Relaxed point defects in Ge2TeSe (R-3m)

Each is one defect in a periodic cell, named by the atoms that it adds and removes. Nearby atoms may have rearranged, and its site needn't be the most stable one. Unless it was free, the lattice is the bulk crystal's, which may come from another functional.

One Se vacancy (Ge24Se11Te12, charge +2), loosely relaxed in r2SCAN:
47
Lattice="-8.2159 2.3717 -6.6734 -2.054 -8.301 -6.6734 -10.2698 1.1859 6.6734" pbc="T T T"
Se -10.379 -3.614 -10.082
Ge -6.117 -5.872 -8.383
Ge -12.261 -2.344 -8.355
Ge -8.156 -2.34 -8.393
Ge -10.209 -5.879 -8.333
Te -16.485 -4.801 -6.702
Te -12.409 -4.826 -6.733
Te -8.259 -4.774 -6.74
Te -10.343 -1.261 -6.68
Ge -8.004 -7.063 -4.868
Ge -10.127 -3.403 -4.863
Ge -3.986 -7.065 -4.832
Ge -18.368 -3.488 -4.829
Ge -14.263 -3.484 -4.837
Ge -12.246 0.056 -4.813
Ge -8.112 0.1 -4.827
Ge -6.093 -3.513 -4.728
Se -6.187 -5.989 -3.47
Se -8.264 -2.368 -3.467
Se -14.505 -6.027 -3.428
Se -4.242 -2.461 -3.356
Se -16.471 -2.402 -3.411
Se -12.416 -2.4 -3.432
Se -14.446 1.115 -3.428
Se -10.361 1.128 -3.436
Se -6.256 1.115 -3.411
Ge -14.332 -1.144 -1.818
Ge -1.894 -1.097 -1.785
Ge -8.234 -4.737 -1.706
Ge -12.256 -4.646 -1.667
Ge -10.197 -1.127 -1.71
Ge -6.117 -1.115 -1.664
Ge -16.309 2.392 -1.657
Ge -12.239 2.419 -1.716
Te -14.394 -3.605 -0.171
Te -16.48 0.012 -0.169
Te -6.307 -3.634 -0.123
Te -8.32 -0.029 -0.057
Te -10.346 -3.581 -0.029
Te -12.37 -0.031 -0.005
Te -4.223 -0.024 -0.004
Ge -10.462 1.114 1.665
Ge -8.097 -2.3 1.834
Ge -12.268 -2.354 1.897
Ge -14.341 1.242 1.891
Se -10.418 -1.257 3.26
Te -10.303 1.162 6.581

One Se vacancy (Ge24Se11Te12, charge -2), relaxed in r2SCAN:
47
Lattice="-8.2159 2.3717 -6.6734 -2.054 -8.301 -6.6734 -10.2698 1.1859 6.6734" pbc="T T T"
Se -10.192 -3.531 -9.968
Ge -10.32 -5.964 -8.464
Ge -8.369 -2.427 -8.535
Ge -12.26 -2.146 -8.403
Ge -6.218 -5.764 -8.244
Te -16.446 -4.815 -6.701
Te -4.154 -4.728 -6.687
Te -10.306 -1.223 -6.685
Te -12.325 -4.667 -6.637
Te -8.246 -4.742 -6.583
Ge -4.051 -7.27 -5.121
Ge -12.421 -0.072 -5.125
Ge -6.183 -3.509 -5.015
Ge -18.43 -3.516 -4.882
Ge -14.435 -3.431 -4.845
Ge -8.073 0.062 -4.819
Ge -8.024 -7.079 -4.651
Ge -12.18 -6.546 -4.573
Ge -10.732 -4.054 -4.508
Se -14.338 -5.87 -3.357
Se -16.491 -2.417 -3.393
Se -12.499 -2.407 -3.412
Se -6.261 1.166 -3.368
Se -6.201 -5.983 -3.314
Se -4.122 -2.375 -3.339
Se -8.154 -2.225 -3.312
Se -14.216 1.23 -3.256
Se -10.224 1.233 -3.275
Ge -8.363 -5.306 -2.106
Ge -12.465 -4.782 -2.093
Ge -6.327 -1.21 -1.869
Ge -12.27 2.247 -1.844
Ge -10.028 -1.155 -1.722
Ge -1.991 -1.24 -1.659
Ge -14.284 -1.102 -1.555
Te -10.236 -3.553 -0.005
Te -6.189 -3.516 -0.014
Te -16.401 0.042 0.011
Te -12.311 -0.037 0.016
Te -8.248 0.002 0.015
Te -4.065 -0.015 0
Ge -8.452 -2.395 1.703
Ge -14.437 0.965 1.716
Ge -12.165 -2.347 1.859
Se -10.347 -1.325 3.314
Ge -7.743 0.558 4.464
Te -10.253 1.184 6.576

One Te vacancy (Ge24Se12Te11, charge +2), loosely relaxed in r2SCAN:
47
Lattice="-8.2159 2.3717 -6.6734 -2.054 -8.301 -6.6734 -10.2698 1.1859 6.6734" pbc="T T T"
Se -10.421 -3.571 -10.022
Ge -10.174 -5.903 -8.381
Ge -6.056 -5.915 -8.411
Ge -8.134 -2.318 -8.411
Ge -12.232 -2.348 -8.302
Te -16.507 -4.781 -6.779
Te -12.395 -4.786 -6.722
Te -8.234 -4.749 -6.722
Te -10.352 -1.214 -6.724
Te -14.471 -1.225 -6.643
Ge -6.164 -3.586 -4.971
Ge -18.425 -3.547 -4.876
Ge -12.075 0.132 -4.906
Ge -8.12 -7.075 -4.839
Ge -14.281 -3.563 -4.832
Ge -10.166 -3.513 -4.844
Ge -8.063 -0.05 -4.761
Ge -4.081 -6.976 -4.743
Se -6.139 -5.997 -3.509
Se -16.635 -2.479 -3.488
Se -8.261 -2.311 -3.507
Se -14.502 -6.028 -3.429
Se -10.325 -5.96 -3.449
Se -6.259 1.097 -3.363
Se -10.315 1.187 -3.41
Se -12.42 -2.587 -3.332
Se -4.069 -2.343 -3.293
Se -14.609 1.215 -3.327
Ge -2.177 -1.285 -1.941
Ge -12.211 -4.649 -1.807
Ge -16.302 2.406 -1.797
Ge -14.312 -1.165 -1.671
Ge -10.184 -1.097 -1.694
Ge -12.197 2.382 -1.696
Ge -6.085 -1.148 -1.618
Ge -8.167 -4.701 -1.546
Te -14.438 -3.606 -0.102
Te -10.339 -3.576 -0.111
Te -16.501 -0.027 -0.099
Te -12.401 -0.033 -0.1
Te -8.287 -0.033 -0.053
Te -4.177 -0.049 -0.05
Ge -12.264 -2.335 1.849
Ge -8.149 -2.326 1.843
Ge -14.295 1.218 1.846
Ge -10.157 1.238 1.86
Se -10.439 -1.237 3.244

One Te vacancy (Ge24Se12Te11, charge -2), relaxed in r2SCAN:
47
Lattice="-8.2159 2.3717 -6.6734 -2.054 -8.301 -6.6734 -10.2698 1.1859 6.6734" pbc="T T T"
Ge -10.297 -5.911 -13.304
Se -10.242 -3.432 -9.939
Ge -6.138 -5.971 -8.605
Ge -12.302 -2.518 -8.56
Ge -8.317 -2.476 -8.53
Ge -10.085 -5.883 -8.381
Te -16.41 -4.7 -6.665
Te -12.246 -4.7 -6.667
Te -8.186 -4.74 -6.705
Te -10.137 -1.162 -6.711
Ge -4.017 -7.424 -5.233
Ge -18.635 -3.83 -5.232
Ge -8.184 0.043 -5.213
Ge -14.471 -3.701 -4.966
Ge -5.969 -3.402 -4.969
Ge -10.305 -3.854 -4.891
Ge -12.222 -0.015 -4.794
Se -10.36 1.269 -3.454
Se -10.372 -5.931 -3.356
Se -16.334 -2.403 -3.355
Se -4.176 -2.327 -3.406
Se -14.144 1.242 -3.409
Se -14.286 -5.91 -3.305
Se -6.032 -5.83 -3.265
Se -8.029 -2.275 -3.323
Se -6.044 1.282 -3.331
Se -12.245 -2.334 -3.221
Ge -12.345 2.292 -1.966
Ge -6.189 -1.312 -1.919
Ge -12.324 -5.093 -1.772
Ge -7.999 -4.693 -1.835
Ge -14.373 -1.379 -1.834
Ge -10.391 -1.309 -1.796
Ge -1.608 -1.192 -1.624
Te -14.309 -3.511 -0.005
Te -10.23 -3.507 0.033
Te -6.177 -3.547 -0.013
Te -12.293 0.05 -0.028
Te -4.039 0.037 0
Te -16.36 0.106 -0.012
Te -8.123 0.052 0.041
Ge -8.245 -2.531 1.668
Ge -12.267 -2.327 1.715
Ge -6.106 0.961 1.689
Ge -14.415 1.077 1.663
Ge -10.193 1.081 1.83
Se -10.312 -1.133 3.316

One Te vacancy (Ge24Se12Te11, charge -3, atomic moments summing to 0.6 μB), relaxed in r2SCAN:
47
Lattice="-8.2159 2.3717 -6.6734 -2.054 -8.301 -6.6734 -10.2698 1.1859 6.6734" pbc="T T T"
Ge -10.262 -5.902 -13.308
Se -10.222 -3.47 -9.945
Ge -6.128 -5.98 -8.567
Ge -12.348 -2.51 -8.562
Ge -8.328 -2.462 -8.542
Ge -10.078 -5.901 -8.406
Te -8.203 -4.756 -6.714
Te -16.407 -4.719 -6.682
Te -12.261 -4.725 -6.655
Te -10.17 -1.157 -6.694
Ge -4.018 -7.369 -5.253
Ge -18.627 -3.81 -5.2
Ge -8.22 0.074 -5.244
Ge -8.168 -7.3 -4.983
Ge -14.477 -3.675 -5.012
Ge -5.972 -3.416 -4.991
Ge -10.311 -3.818 -4.912
Ge -12.222 0.018 -4.79
Se -4.202 -2.358 -3.401
Se -14.193 1.24 -3.353
Se -10.344 1.215 -3.417
Se -14.278 -5.898 -3.296
Se -10.361 -5.908 -3.344
Se -6.048 -5.837 -3.277
Se -16.336 -2.39 -3.314
Se -8.087 -2.287 -3.324
Se -6.045 1.262 -3.301
Se -12.243 -2.318 -3.23
Ge -6.227 -1.295 -1.955
Ge -12.341 2.266 -1.977
Ge -12.327 -5.104 -1.795
Ge -7.989 -4.711 -1.827
Ge -14.392 -1.354 -1.846
Ge -10.371 -1.29 -1.84
Ge -1.571 -1.193 -1.619
Te -6.164 -3.55 -0.013
Te -14.292 -3.512 0.019
Te -10.225 -3.531 0.033
Te -12.272 0.049 -0.007
Te -4.056 0.008 -0.017
Te -16.357 0.095 -0.025
Te -8.117 0.035 0.068
Ge -8.25 -2.525 1.664
Ge -12.204 -2.311 1.744
Ge -14.417 1.065 1.652
Ge -10.177 1.081 1.809
Se -10.225 -1.14 3.337

One Ge vacancy (Ge23Se12Te12, charge -2), loosely relaxed in r2SCAN:
47
Lattice="-8.2159 2.3717 -6.6734 -2.054 -8.301 -6.6734 -10.2698 1.1859 6.6734" pbc="T T T"
Se -10.407 -3.562 -10.094
Ge -6.121 -5.828 -8.373
Ge -8.09 -2.414 -8.374
Ge -12.238 -2.277 -8.392
Te -6.222 -1.248 -6.769
Te -16.517 -4.788 -6.727
Te -12.329 -4.781 -6.731
Te -8.312 -4.794 -6.728
Te -10.335 -1.228 -6.736
Ge -6.304 -3.644 -4.961
Ge -14.186 -3.579 -4.907
Ge -3.946 -7.058 -4.826
Ge -8.103 -7.017 -4.816
Ge -18.398 -3.528 -4.771
Ge -10.111 -3.52 -4.821
Ge -12.119 0.089 -4.84
Ge -8.072 0.082 -4.819
Se -12.409 -2.469 -3.451
Se -14.503 -5.981 -3.414
Se -10.354 -5.974 -3.445
Se -6.286 -5.942 -3.416
Se -16.575 -2.454 -3.413
Se -8.29 -2.457 -3.425
Se -4.222 -2.425 -3.353
Se -6.229 1.081 -3.417
Se -14.52 1.175 -3.444
Se -10.284 1.175 -3.412
Ge -12.258 -4.681 -1.696
Ge -8.13 -4.708 -1.684
Ge -6.022 -1.187 -1.715
Ge -2.012 -1.168 -1.722
Ge -14.271 -1.135 -1.732
Ge -16.333 2.379 -1.71
Ge -10.189 -1.117 -1.608
Ge -12.211 2.395 -1.624
Te -14.466 -3.576 -0.099
Te -10.364 -3.606 -0.054
Te -12.396 -0.035 -0.096
Te -8.261 0.021 -0.054
Te -4.175 -0.027 -0.058
Te -0.098 -0.042 -0.06
Te -6.231 -3.592 -0.046
Ge -8.135 -2.2 1.765
Ge -10.137 1.239 1.821
Ge -12.247 -2.374 1.91
Ge -14.337 1.237 1.922
Se -10.386 -1.252 3.255

One interstitial Se atom (Ge24Se13Te12, charge -2), relaxed in r2SCAN:
49
Lattice="-8.2159 2.3717 -6.6734 -2.054 -8.301 -6.6734 -10.2698 1.1859 6.6734" pbc="T T T"
Se -10.332 -3.603 -10.067
Ge -10.226 -5.932 -8.467
Ge -6.079 -5.838 -8.484
Ge -8.087 -2.348 -8.469
Ge -12.237 -2.42 -8.325
Te -12.404 -4.782 -6.743
Te -8.387 -4.824 -6.74
Te -4.241 -4.753 -6.739
Te -10.289 -1.256 -6.744
Te -6.254 -1.268 -6.726
Te -16.378 -4.754 -6.621
Te -20.419 -4.657 -6.638
Ge -6.355 -3.662 -4.861
Ge -10.179 -3.593 -4.853
Ge -18.385 -3.518 -4.944
Ge -14.368 -3.483 -4.903
Ge -12.253 0.037 -4.873
Ge -3.949 -7.064 -4.833
Ge -8.194 -7.02 -4.831
Ge -8.088 0.077 -4.83
Se -4.524 -2.616 -3.572
Se -12.395 -2.323 -3.457
Se -14.38 1.142 -3.463
Se -10.306 -5.951 -3.365
Se -6.317 -5.957 -3.404
Se -8.331 -2.459 -3.412
Se -16.506 -2.402 -3.425
Se -10.348 1.159 -3.416
Se -6.246 1.171 -3.387
Se -14.346 -5.425 -3.209
Ge -14.384 -1.198 -1.972
Ge -16.283 2.235 -1.756
Ge -12.39 -4.575 -1.735
Ge -10.213 -1.192 -1.743
Ge -6.148 -1.106 -1.666
Ge -12.278 2.401 -1.749
Ge -8.188 -4.748 -1.58
Ge -1.959 -1.081 -1.31
Te -12.531 -0.111 -0.307
Te -6.106 -3.53 -0.137
Te -8.271 -0.052 -0.097
Te -4.219 0.048 -0.064
Te -10.274 -3.494 0.052
Ge -8.138 -2.42 1.764
Ge -12.577 -2.264 1.765
Ge -14.347 0.85 1.787
Ge -10.054 1.251 1.861
Se -12.198 0.022 2.829
Se -9.764 -1.386 3.438

One interstitial Se atom (Ge24Se13Te12, charge -1, atomic moments summing to 0.7 μB), relaxed in r2SCAN:
49
Lattice="-8.2159 2.3717 -6.6734 -2.054 -8.301 -6.6734 -10.2698 1.1859 6.6734" pbc="T T T"
Se -10.352 -3.588 -10.098
Ge -10.233 -5.939 -8.452
Ge -6.054 -5.837 -8.52
Ge -8.086 -2.337 -8.484
Ge -12.275 -2.439 -8.362
Te -8.381 -4.817 -6.783
Te -10.306 -1.262 -6.778
Te -12.393 -4.786 -6.749
Te -4.223 -4.747 -6.75
Te -6.251 -1.253 -6.734
Te -16.384 -4.751 -6.609
Ge -6.384 -3.676 -4.875
Ge -18.362 -3.517 -4.924
Ge -14.353 -3.468 -4.895
Ge -3.959 -7.057 -4.847
Ge -8.212 -7.022 -4.808
Ge -10.178 -3.615 -4.836
Ge -12.239 0.06 -4.842
Ge -8.082 0.074 -4.846
Se -4.568 -2.642 -3.579
Se -12.389 -2.301 -3.454
Se -14.363 1.145 -3.47
Se -10.298 -5.96 -3.412
Se -6.307 -5.964 -3.424
Se -16.496 -2.387 -3.431
Se -8.339 -2.438 -3.433
Se -10.357 1.168 -3.422
Se -6.241 1.165 -3.417
Se -14.319 -5.411 -3.247
Ge -14.323 -1.17 -1.918
Ge -12.385 -4.555 -1.738
Ge -10.214 -1.186 -1.715
Ge -6.17 -1.143 -1.707
Ge -16.267 2.234 -1.75
Ge -12.259 2.401 -1.72
Ge -8.177 -4.742 -1.553
Ge -1.979 -1.122 -1.225
Te -6.122 -3.534 -0.163
Te -12.497 -0.086 -0.226
Te -8.267 -0.04 -0.113
Te -4.206 0.034 -0.122
Te -12.2 -7.028 -0.039
Te -10.286 -3.489 0.058
Ge -8.111 -2.402 1.774
Ge -12.585 -2.309 1.79
Ge -14.392 0.846 1.827
Ge -10.082 1.199 1.877
Se -12.261 -0.005 2.986
Se -9.743 -1.345 3.409

One interstitial Te atom (Ge24Se12Te13, charge -2), loosely relaxed in r2SCAN:
49
Lattice="-8.2159 2.3717 -6.6734 -2.054 -8.301 -6.6734 -10.2698 1.1859 6.6734" pbc="T T T"
Se -9.944 -3.817 -9.958
Ge -6.202 -5.958 -8.646
Ge -10.217 -5.941 -8.471
Ge -8.154 -2.501 -8.4
Ge -12.21 -2.442 -8.014
Te -8.323 -4.927 -6.768
Te -16.37 -4.705 -6.823
Te -12.349 -4.963 -6.695
Te -10.189 -1.16 -6.716
Ge -6.494 -3.521 -5.115
Ge -18.434 -3.598 -4.884
Ge -14.393 -3.526 -4.923
Ge -8.219 0.194 -4.939
Ge -8.281 -7.272 -4.821
Ge -4.226 -6.789 -4.781
Ge -10.195 -3.407 -4.842
Ge -12.236 0.114 -4.805
Te -4.078 -4.182 -3.964
Se -6.415 -6.285 -3.462
Se -14.442 -5.888 -3.502
Se -16.467 -2.514 -3.479
Se -12.337 -2.425 -3.461
Se -14.455 1.091 -3.456
Se -6.295 1.188 -3.51
Se -10.351 -6.082 -3.419
Se -8.256 -2.373 -3.441
Se -10.275 1.102 -3.395
Se -4.143 -1.536 -3.083
Ge -12.269 -4.648 -1.85
Ge -8.088 -4.648 -1.73
Ge -14.334 -1.186 -1.714
Ge -10.278 -1.146 -1.722
Ge -6.107 -1.01 -1.685
Ge -2.037 -0.978 -1.697
Ge -12.291 2.348 -1.675
Ge -16.472 2.537 -1.692
Te -14.551 -3.688 -0.425
Te -10.198 -3.667 -0.217
Te -6.143 -3.516 -0.111
Te -12.289 -7.03 -0.04
Te -12.403 -0.164 0.007
Te -16.407 -0.059 -0.039
Te -8.388 -0.098 0.016
Te -4.127 0 0.028
Ge -14.386 1.318 1.732
Ge -11.866 -2.414 1.782
Ge -8.18 -2.29 1.808
Ge -10.193 1.169 1.812
Se -10.212 -1.309 3.355

One interstitial Te atom (Ge24Se12Te13, charge -1, atomic moments summing to 0.6 μB), loosely relaxed in r2SCAN:
49
Lattice="-8.2159 2.3717 -6.6734 -2.054 -8.301 -6.6734 -10.2698 1.1859 6.6734" pbc="T T T"
Se -10.105 -3.853 -10.002
Ge -6.224 -5.945 -8.626
Ge -10.262 -5.956 -8.496
Ge -8.122 -2.435 -8.393
Ge -12.203 -2.411 -8.143
Te -8.357 -4.917 -6.817
Te -16.409 -4.728 -6.776
Te -12.387 -4.877 -6.747
Te -10.235 -1.174 -6.73
Ge -6.661 -3.467 -5.136
Ge -14.376 -3.552 -4.905
Ge -8.21 0.159 -4.902
Ge -8.202 -7.242 -4.807
Ge -18.449 -3.602 -4.839
Ge -10.227 -3.449 -4.826
Ge -12.233 0.1 -4.816
Ge -4.05 -6.852 -4.731
Te -4.177 -4.02 -4.188
Se -10.34 -6.063 -3.457
Se -14.482 -5.899 -3.521
Se -16.522 -2.491 -3.451
Se -12.346 -2.453 -3.485
Se -8.322 -2.378 -3.455
Se -14.481 1.126 -3.485
Se -6.284 1.144 -3.475
Se -6.409 -6.259 -3.389
Se -10.302 1.131 -3.422
Se -4.033 -1.62 -2.991
Ge -12.208 -4.658 -1.835
Ge -8.075 -4.726 -1.705
Ge -14.321 -1.237 -1.744
Ge -10.265 -1.152 -1.671
Ge -12.317 2.388 -1.683
Ge -16.445 2.517 -1.728
Ge -6.072 -1.057 -1.629
Ge -1.928 -1.05 -1.602
Te -14.506 -3.72 -0.469
Te -10.231 -3.676 -0.198
Te -6.135 -3.555 -0.117
Te -16.454 -0.074 -0.077
Te -12.258 -7.03 -0.005
Te -12.43 -0.191 0.013
Te -8.374 -0.091 0.015
Te -4.119 0.024 0.034
Ge -11.833 -2.35 1.79
Ge -8.139 -2.276 1.814
Ge -10.165 1.194 1.815
Ge -14.299 1.297 1.803
Se -10.188 -1.195 3.362

One interstitial Ge atom (Ge25Se12Te12, charge +4), loosely relaxed in r2SCAN:
49
Lattice="-8.2159 2.3717 -6.6734 -2.054 -8.301 -6.6734 -10.2698 1.1859 6.6734" pbc="T T T"
Se -10.095 -3.553 -9.816
Ge -10.484 -6.128 -8.456
Ge -6.397 -5.991 -8.534
Ge -12.43 -2.444 -8.528
Ge -8.202 -2.527 -8.316
Te -4.223 -4.687 -6.717
Te -16.403 -4.649 -6.687
Te -10.259 -1.125 -6.659
Te -12.315 -4.685 -6.649
Te -8.24 -4.722 -6.609
Ge -12.385 -0.062 -5.05
Ge -8.345 -7.216 -4.991
Ge -4.172 -7.204 -5.036
Ge -18.559 -3.697 -5.029
Ge -14.433 -3.589 -4.975
Ge -10.42 -3.576 -5.015
Ge -6.411 -3.546 -4.989
Ge -8.349 -0.038 -5.032
Se -14.321 -5.84 -3.261
Se -10.177 -5.842 -3.325
Se -6.129 -5.81 -3.347
Se -16.386 -2.339 -3.275
Se -12.33 -2.289 -3.293
Se -8.212 -2.275 -3.284
Se -10.27 1.249 -3.271
Se -6.171 1.245 -3.268
Se -14.33 1.328 -3.296
Se -4.177 -2.198 -3.245
Ge -8.239 -4.813 -2.01
Ge -12.439 2.458 -2.026
Ge -12.418 -4.787 -1.899
Ge -14.541 -1.256 -1.941
Ge -10.461 -1.205 -1.921
Ge -6.455 -1.159 -1.829
Ge -2.143 -1.195 -1.839
Ge -16.277 2.418 -1.772
Te -12.295 -7.05 0.015
Te -10.099 -3.542 0.036
Te -6.099 -3.517 0
Te -4.07 0.064 0.049
Te -12.318 0.224 -0.047
Te -8.245 0.013 0.081
Te -16.391 0.138 0.059
Ge -13.307 -1.711 1.394
Ge -8.117 -2.533 1.679
Ge -10.429 1.181 1.773
Ge -14.584 1.334 1.763
Ge -11.402 -2.833 2.208
Se -10.256 -1.092 3.397

One interstitial Ge atom (Ge25Se12Te12, charge +2), loosely relaxed in r2SCAN:
49
Lattice="-8.2159 2.3717 -6.6734 -2.054 -8.301 -6.6734 -10.2698 1.1859 6.6734" pbc="T T T"
Se -10.119 -3.46 -9.995
Ge -6.232 -5.978 -8.539
Ge -12.473 -2.475 -8.515
Ge -8.298 -2.411 -8.513
Ge -10.239 -5.881 -8.279
Te -8.254 -4.785 -6.654
Te -16.337 -4.687 -6.697
Te -12.3 -4.797 -6.621
Te -10.208 -1.205 -6.637
Ge -4.207 -7.149 -4.962
Ge -10.394 -3.695 -4.954
Ge -8.325 -0.034 -4.978
Ge -8.427 -7.131 -4.945
Ge -6.183 -3.55 -4.89
Ge -14.505 -3.547 -4.922
Ge -18.34 -3.453 -4.819
Ge -12.233 0.072 -4.807
Se -10.353 -6.001 -3.391
Se -6.084 -5.878 -3.354
Se -16.468 -2.421 -3.38
Se -10.296 1.145 -3.394
Se -8.096 -2.356 -3.348
Se -12.244 -2.34 -3.343
Se -14.275 1.215 -3.331
Se -5.989 1.21 -3.337
Se -14.296 -5.616 -3.224
Se -4.42 -2.565 -3.195
Ge -10.384 -1.22 -1.952
Ge -6.305 -1.253 -1.853
Ge -12.411 2.311 -1.93
Ge -12.432 -4.676 -1.805
Ge -14.266 -1.104 -1.757
Ge -16.453 2.271 -1.812
Ge -8.023 -4.616 -1.741
Ge -1.996 -1.136 -1.324
Te -12.272 -0.002 -0.273
Te -6.102 -3.54 -0.056
Te -12.265 -7.104 -0.031
Te -10.152 -3.518 -0.003
Te -14.284 -3.507 0.07
Te -16.315 0.026 0.067
Te -8.246 0.017 0.052
Te -4.071 0.047 0.056
Ge -12.261 -2.628 1.606
Ge -14.595 1.377 1.617
Ge -8.267 -2.441 1.757
Ge -10.159 1.242 1.809
Ge -12.634 -0.146 2.687
Se -9.958 -1.296 3.441

One interstitial Ge atom (Ge25Se12Te12, charge +3, atomic moments summing to 0.6 μB), loosely relaxed in r2SCAN:
49
Lattice="-8.2159 2.3717 -6.6734 -2.054 -8.301 -6.6734 -10.2698 1.1859 6.6734" pbc="T T T"
Se -10.119 -3.47 -9.865
Ge -10.462 -6.118 -8.461
Ge -6.318 -5.979 -8.52
Ge -12.449 -2.412 -8.485
Ge -8.221 -2.466 -8.384
Te -16.397 -4.657 -6.68
Te -20.486 -4.688 -6.639
Te -12.293 -4.712 -6.615
Te -8.205 -4.704 -6.626
Te -14.342 -1.154 -6.615
Te -10.237 -1.14 -6.612
Ge -8.328 -7.183 -4.983
Ge -4.152 -7.169 -5.039
Ge -18.574 -3.65 -4.981
Ge -14.419 -3.616 -4.956
Ge -10.392 -3.584 -5.004
Ge -6.364 -3.576 -5.006
Ge -12.397 -0.068 -5.04
Ge -8.302 -0.023 -5.013
Se -6.115 -5.77 -3.351
Se -14.338 -5.882 -3.281
Se -10.111 -5.862 -3.33
Se -16.387 -2.331 -3.3
Se -12.322 -2.323 -3.292
Se -8.121 -2.329 -3.327
Se -10.229 1.241 -3.286
Se -6.154 1.211 -3.289
Se -14.322 1.325 -3.282
Se -4.162 -2.275 -2.939
Ge -8.218 -4.786 -2.008
Ge -12.418 2.423 -1.988
Ge -12.456 -4.809 -1.91
Ge -14.533 -1.291 -1.946
Ge -10.433 -1.245 -1.913
Ge -6.385 -1.193 -1.82
Ge -2.136 -1.207 -1.758
Ge -16.262 2.435 -1.762
Te -14.449 -3.625 -0.161
Te -12.193 0.203 -0.141
Te -10.155 -3.539 0.029
Te -16.399 0.115 0.017
Te -8.232 0.014 0.092
Te -4.057 0.065 0.07
Ge -13.689 -1.502 1.332
Ge -8.216 -2.5 1.689
Ge -10.388 1.152 1.738
Ge -14.616 1.35 1.728
Ge -11.659 -2.684 2.068
Se -10.299 -1.154 3.384

Se in place of one Ge atom (Ge23Se13Te12, charge +2), relaxed in r2SCAN:
48
Lattice="-8.2159 2.3717 -6.6734 -2.054 -8.301 -6.6734 -10.2698 1.1859 6.6734" pbc="T T T"
Se -10.361 -3.499 -10.174
Ge -6.036 -5.946 -8.421
Ge -12.233 -2.313 -8.395
Ge -8.163 -2.266 -8.426
Se -10.113 -5.847 -8.045
Te -16.519 -4.77 -6.767
Te -10.361 -1.205 -6.763
Te -12.486 -4.762 -6.668
Te -8.289 -4.766 -6.694
Ge -8.114 -7.098 -4.811
Ge -3.994 -7.052 -4.815
Ge -18.393 -3.524 -4.84
Ge -14.281 -3.464 -4.79
Ge -10.211 -3.488 -4.8
Ge -6.067 -3.514 -4.823
Ge -12.199 0.071 -4.808
Ge -8.098 0.053 -4.813
Se -6.281 -5.981 -3.451
Se -8.339 -2.425 -3.452
Se -6.164 1.09 -3.502
Se -10.378 -5.977 -3.422
Se -14.536 -5.943 -3.443
Se -16.564 -2.446 -3.401
Se -12.409 -2.422 -3.439
Se -4.282 -2.45 -3.439
Se -14.473 1.159 -3.441
Se -10.348 1.155 -3.424
Ge -12.232 -4.724 -1.696
Ge -8.124 -4.702 -1.724
Ge -6.056 -1.164 -1.718
Ge -1.987 -1.154 -1.68
Ge -14.305 -1.144 -1.673
Ge -10.227 -1.134 -1.714
Ge -16.359 2.434 -1.693
Ge -12.235 2.371 -1.727
Te -14.465 -3.602 -0.112
Te -10.348 -3.603 -0.093
Te -6.241 -3.598 -0.089
Te -4.187 -0.059 -0.087
Te -16.526 -0.031 -0.118
Te -12.393 -0.024 -0.121
Te -0.088 -0.045 -0.101
Te -8.326 -0.131 0.029
Ge -12.203 -2.381 1.807
Ge -14.334 1.283 1.826
Ge -8.064 -2.356 1.881
Ge -10.161 1.236 1.898
Se -10.371 -1.29 3.229

Se in place of one Ge atom (Ge23Se13Te12, charge +1, atomic moments summing to 0.7 μB), relaxed in r2SCAN:
48
Lattice="-8.2159 2.3717 -6.6734 -2.054 -8.301 -6.6734 -10.2698 1.1859 6.6734" pbc="T T T"
Se -10.379 -3.522 -10.141
Ge -8.153 -2.285 -8.45
Ge -6.057 -5.934 -8.409
Ge -12.245 -2.333 -8.355
Se -10.015 -5.919 -8.083
Te -4.201 -4.785 -6.787
Te -16.539 -4.766 -6.748
Te -8.265 -4.75 -6.685
Te -10.372 -1.206 -6.745
Te -12.526 -4.725 -6.622
Ge -8.046 -0.007 -4.862
Ge -8.103 -7.09 -4.8
Ge -3.993 -7.073 -4.806
Ge -18.419 -3.5 -4.839
Ge -14.287 -3.501 -4.846
Ge -10.182 -3.511 -4.795
Ge -6.069 -3.544 -4.797
Ge -12.182 0.064 -4.804
Se -6.109 1.016 -3.559
Se -10.385 -5.952 -3.431
Se -6.279 -5.958 -3.438
Se -14.531 -5.942 -3.426
Se -4.273 -2.454 -3.433
Se -16.624 -2.383 -3.411
Se -12.412 -2.41 -3.433
Se -8.305 -2.43 -3.445
Se -14.49 1.169 -3.433
Se -10.35 1.163 -3.419
Ge -12.246 -4.732 -1.7
Ge -8.137 -4.691 -1.703
Ge -14.266 -1.178 -1.723
Ge -6.066 -1.166 -1.736
Ge -1.987 -1.165 -1.683
Ge -10.219 -1.097 -1.736
Ge -16.354 2.403 -1.698
Ge -12.237 2.394 -1.69
Te -10.363 -3.6 -0.087
Te -6.266 -3.57 -0.066
Te -16.521 -0.04 -0.133
Te -12.375 -0.04 -0.142
Te -4.197 -0.038 -0.09
Te -0.097 -0.042 -0.088
Te -8.308 -0.062 -0.005
Ge -12.227 -2.372 1.833
Ge -14.324 1.263 1.827
Ge -8.084 -2.341 1.887
Ge -10.186 1.277 1.881
Se -10.405 -1.266 3.236
